Relaxed crystal structures

CuReO4Cl (Pmmn), relaxed in r2SCAN:
{"group": "Pmmn", "origin": 2, "cell": {"a": 6.612, "b": 7.407, "c": 4.672}, "sites": [["Cu", "2a", 0.25, 0.25, 0.223], ["Re", "2b", 0.25, 0.75, 0.9946], ["O", "4e", 0.25, 0.5626, 0.2091], ["O", "4f", 0.5374, 0.25, 0.228], ["Cl", "2a", 0.25, 0.25, 0.7236]]}

NaCuFe2O4 (P21), relaxed in r2SCAN:
{"group": "P2_1", "cell": {"a": 7.112, "b": 5.581, "c": 5.672, "beta": 88.65}, "sites": [["Fe", "2a", 0.1217, 0, 0.0565], ["Fe", "2a", 0.3806, -0.0066, 0.5839], ["Cu", "2a", 0.0021, 0.7081, 0.4965], ["Na", "2a", 0.371, 0.4892, 0.9216], ["O", "2a", 0.0849, 0.3222, 0.0159], ["O", "2a", 0.4448, 0.3084, 0.5667], ["O", "2a", 0.1512, 0.9602, 0.3994], ["O", "2a", 0.3394, 0.9056, 0.8968]]}

CaCuFe2O5 (P21/m), relaxed in r2SCAN:
{"group": "P2_1/m", "cell": {"a": 3.044, "b": 12.318, "c": 5.185, "beta": 103.83}, "sites": [["Cu", "2a", 0, 0, 0], ["Fe", "4f", 0.2855, 0.1082, 0.5475], ["Ca", "2e", 0.5473, 0.25, 0.0604], ["O", "2e", 0.209, 0.25, 0.4045], ["O", "4f", 0.6878, 0.0547, 0.3083], ["O", "4f", 0.9094, 0.1337, 0.8166]]}

KCuFe2O4 (P21), relaxed in r2SCAN:
{"group": "P2_1", "cell": {"a": 7.564, "b": 5.865, "c": 5.575, "beta": 88.94}, "sites": [["Fe", "2a", 0.1196, 0, 0.0691], ["Fe", "2a", 0.3732, 0.979, 0.5843], ["Cu", "2a", -0.0002, 0.7262, 0.5055], ["K", "2a", 0.3494, 0.4863, 0.9025], ["O", "2a", 0.0384, 0.2905, 0.0345], ["O", "2a", 0.4939, 0.2356, 0.5053], ["O", "2a", 0.1421, 0.973, 0.4224], ["O", "2a", 0.3313, 0.9688, 0.9103]]}

NaCuFe2O4 (C2), relaxed in r2SCAN:
{"group": "C2", "cell": {"a": 9.425, "b": 5.529, "c": 9.003, "beta": 111.01}, "sites": [["Fe", "4c", 0.007, 0.9173, 0.8102], ["Fe", "4c", 0.6475, 0.94, 0.6954], ["Cu", "4c", 0.8079, 0.2658, -0.0175], ["Na", "4c", 0.8074, 0.4219, 0.6256], ["O", "4c", 0.8193, 0.8498, 0.656], ["O", "4c", 0.6732, 0.2614, 0.7755], ["O", "4c", 0.5553, 0.7532, 0.8124], ["O", "2a", 0, 0.823, 0], ["O", "2b", 0.5, -0.0523, 0.5]]}

TlCuFe2O4 (C2/m), relaxed in r2SCAN:
{"group": "C2/m", "cell": {"a": 9.965, "b": 6.072, "c": 9.245, "beta": 112.53}, "sites": [["Tl", "4i", 0.2997, 0, 0.6546], ["Cu", "4e", 0.25, 0.25, 0], ["Fe", "4i", 0.0065, 0, 0.8078], ["Fe", "4i", 0.3546, 0, 0.3077], ["O", "2a", 0, 0, 0], ["O", "2d", 0, 0.5, 0.5], ["O", "4i", 0.1817, 0, 0.3405], ["O", "8j", 0.12, 0.2459, 0.7963]]}

K4Cu2Fe4O9 (C2), relaxed in r2SCAN:
{"group": "C2", "cell": {"a": 9.889, "b": 5.449, "c": 12.034, "beta": 99.59}, "sites": [["Fe", "4c", 0.0548, 0, 0.151], ["Fe", "4c", 0.7401, 0.006, 0.2429], ["Cu", "4c", 0.7491, 0.2411, 0.5007], ["K", "4c", 0.3524, 0.0343, 0.044], ["K", "4c", 0.946, 0.4758, 0.3289], ["O", "2a", 0, -0.0696, 0], ["O", "4c", 0.72, -0.008, 0.4003], ["O", "4c", 0.91, 0.9022, 0.2206], ["O", "4c", 0.7162, 0.3252, 0.1943], ["O", "4c", 0.5948, 0.8329, 0.162]]}

Rb4Cu2Fe4O9 (C2), relaxed in r2SCAN:
{"group": "C2", "cell": {"a": 10.132, "b": 5.524, "c": 12.287, "beta": 100.89}, "sites": [["Fe", "4c", 0.0504, 0, 0.1512], ["Fe", "4c", 0.7397, 0.0036, 0.2454], ["Cu", "4c", 0.7499, 0.2343, 0.5006], ["Rb", "4c", 0.3483, 0.0194, 0.0427], ["Rb", "4c", 0.9474, 0.4823, 0.3353], ["O", "2a", 0, 0.9479, 0], ["O", "4c", 0.7413, 0.985, 0.4036], ["O", "4c", 0.9025, 0.9153, 0.2121], ["O", "4c", 0.7032, 0.3164, 0.1993], ["O", "4c", 0.5973, 0.8233, 0.1707]]}

Tl4Cu2Fe4O9 (C2), relaxed in r2SCAN:
{"group": "C2", "cell": {"a": 9.608, "b": 5.446, "c": 12.288, "beta": 102.18}, "sites": [["Fe", "4c", 0.0441, -0.003, 0.1534], ["Fe", "4c", 0.7363, 0, 0.2479], ["Cu", "4c", 0.7484, 0.2473, 0.5007], ["Tl", "4c", 0.3493, 0.0014, 0.0549], ["Tl", "4c", 0.9391, 0.5005, 0.3526], ["O", "2a", 0, 0.9854, 0], ["O", "4c", 0.7676, 0.9993, 0.4059], ["O", "4c", 0.8928, 0.856, 0.2057], ["O", "4c", 0.7135, 0.3243, 0.2025], ["O", "4c", 0.569, 0.8246, 0.1969]]}

TlFeO2 (R32), relaxed in r2SCAN:
{"group": "R32", "cell": {"a": 5.51, "c": 14.572}, "sites": [["Tl", "6c", 0, 0, 0.3784], ["Fe", "6c", 0, 0, 0.1262], ["O", "3a", 0, 0, 0], ["O", "9e", 0.3566, 0, 0.5]]}

Cs4Cu2Fe4O9 (C2), relaxed in r2SCAN:
{"group": "C2", "cell": {"a": 10.48, "b": 5.665, "c": 12.404, "beta": 100.76}, "sites": [["Fe", "4c", 0.0475, 0, 0.1518], ["Fe", "4c", 0.7399, 0.0017, 0.2493], ["Cu", "4c", 0.7506, 0.2341, 0.5004], ["Cs", "4c", 0.3487, 0.006, 0.0463], ["Cs", "4c", 0.9483, 0.4893, 0.3408], ["O", "2a", 0, 0.9676, 0], ["O", "4c", 0.7503, 0.9845, 0.4081], ["O", "4c", 0.8987, 0.9467, 0.2101], ["O", "4c", 0.6829, 0.2957, 0.2015], ["O", "4c", 0.6122, 0.8016, 0.1796]]}

TlFeO2 (R-3c), relaxed in r2SCAN:
{"group": "R-3c", "cell": {"a": 5.51, "c": 29.148}, "sites": [["Tl", "12c", 0, 0, 0.1892], ["Fe", "12c", 0, 0, 0.0631], ["O", "6b", 0, 0, 0], ["O", "18e", 0.3565, 0, 0.25]]}

Tl4Cu2Fe4O9 (P-1), relaxed in r2SCAN:
{"group": "P-1", "cell": {"a": 5.519, "b": 5.45, "c": 12.291, "alpha": 89.69, "beta": 100.4, "gamma": 60.41}, "sites": [["Fe", "2i", 0.0878, 0.9567, 0.1534], ["Fe", "2i", 0.4728, 0.2657, 0.248], ["Cu", "1h", 0.5, 0.5, 0.5], ["Cu", "1f", 0.5, 0, 0.5], ["Tl", "2i", 0.699, 0.6524, 0.0551], ["Tl", "2i", 0.8783, 0.5634, 0.3528], ["O", "1a", 0, 0, 0], ["O", "2i", 0.5356, 0.2334, 0.406], ["O", "2i", 0.7851, 0.9656, 0.2053], ["O", "2i", 0.4264, 0.6127, 0.2014], ["O", "2i", 0.1379, 0.2575, 0.1986]]}

Tl4Cu2Fe4O9 (Cm), relaxed in r2SCAN:
{"group": "Cm", "cell": {"a": 5.621, "b": 23.743, "c": 5.482, "beta": 118.52}, "sites": [["Fe", "4b", 0, 0.0773, 0.005], ["Fe", "4b", 0.6808, 0.126, 0.3424], ["Cu", "4b", 0.9326, 0.2498, 0.2435], ["Tl", "4b", 0.3429, 0.1703, 0.6955], ["Tl", "2a", 0.2894, 0, 0.6865], ["Tl", "2a", 0.6286, 0, 0.3609], ["O", "2a", -0.0139, 0, -0.0849], ["O", "4b", 0.6795, 0.2019, 0.2376], ["O", "4b", 0.7291, 0.1129, 0.6958], ["O", "4b", 0.9508, 0.0853, 0.3148], ["O", "4b", 0.3419, 0.1007, 0.0722]]}
